Relaxed crystal structures

SrMnP2O7 (P21/c), relaxed in r2SCAN+U:
{"group": "P2_1/c", "cell": {"a": 5.389, "b": 8.413, "c": 13.901, "beta": 113.06}, "sites": [["Sr", "4e", 0.0607, 0.1666, 0.2747], ["Mn", "4e", 0.4252, 0.1474, 0.6019], ["P", "4e", 0.212, 0.7065, 0.022], ["P", "4e", 0.4127, 0.5336, 0.6686], ["O", "4e", 0.0527, 0.1701, 0.4672], ["O", "4e", 0.201, 0.6963, 0.9111], ["O", "4e", 0.2881, 0.6108, 0.5537], ["O", "4e", 0.2851, 0.0592, 0.7868], ["O", "4e", 0.2792, 0.6147, 0.7346], ["O", "4e", 0.3295, 0.1395, 0.1539], ["O", "4e", 0.4442, 0.6059, 0.097]]}

MnPO4 (Pnma), relaxed in r2SCAN+U:
{"group": "Pnma", "cell": {"a": 9.681, "b": 5.941, "c": 4.812}, "sites": [["Mn", "4c", 0.2133, 0.25, 0.0839], ["P", "4c", 0.4023, 0.25, 0.6013], ["O", "4c", 0.0583, 0.25, 0.8505], ["O", "4c", 0.3773, 0.25, 0.2874], ["O", "8d", 0.1673, 0.5476, 0.2478]]}

Sr2Mn2O5 (Pbam), relaxed in r2SCAN+U:
{"group": "Pbam", "cell": {"a": 5.519, "b": 10.772, "c": 3.815}, "sites": [["Sr", "4g", 0.2105, 0.1358, 0], ["Mn", "4h", 0.237, 0.3792, 0.5], ["O", "2b", 0, 0, 0.5], ["O", "4g", 0.2112, 0.3961, 0], ["O", "4h", 0.0318, 0.7275, 0.5]]}

MnP2O7 (P63/m), relaxed in r2SCAN+U:
{"group": "P6_3/m", "cell": {"a": 4.795, "c": 12.298}, "sites": [["Mn", "2b", 0, 0, 0], ["P", "4f", "1/3", "2/3", 0.1225], ["O", "2c", "1/3", "2/3", 0.25], ["O", "12i", 0.0527, 0.3409, 0.0897]]}
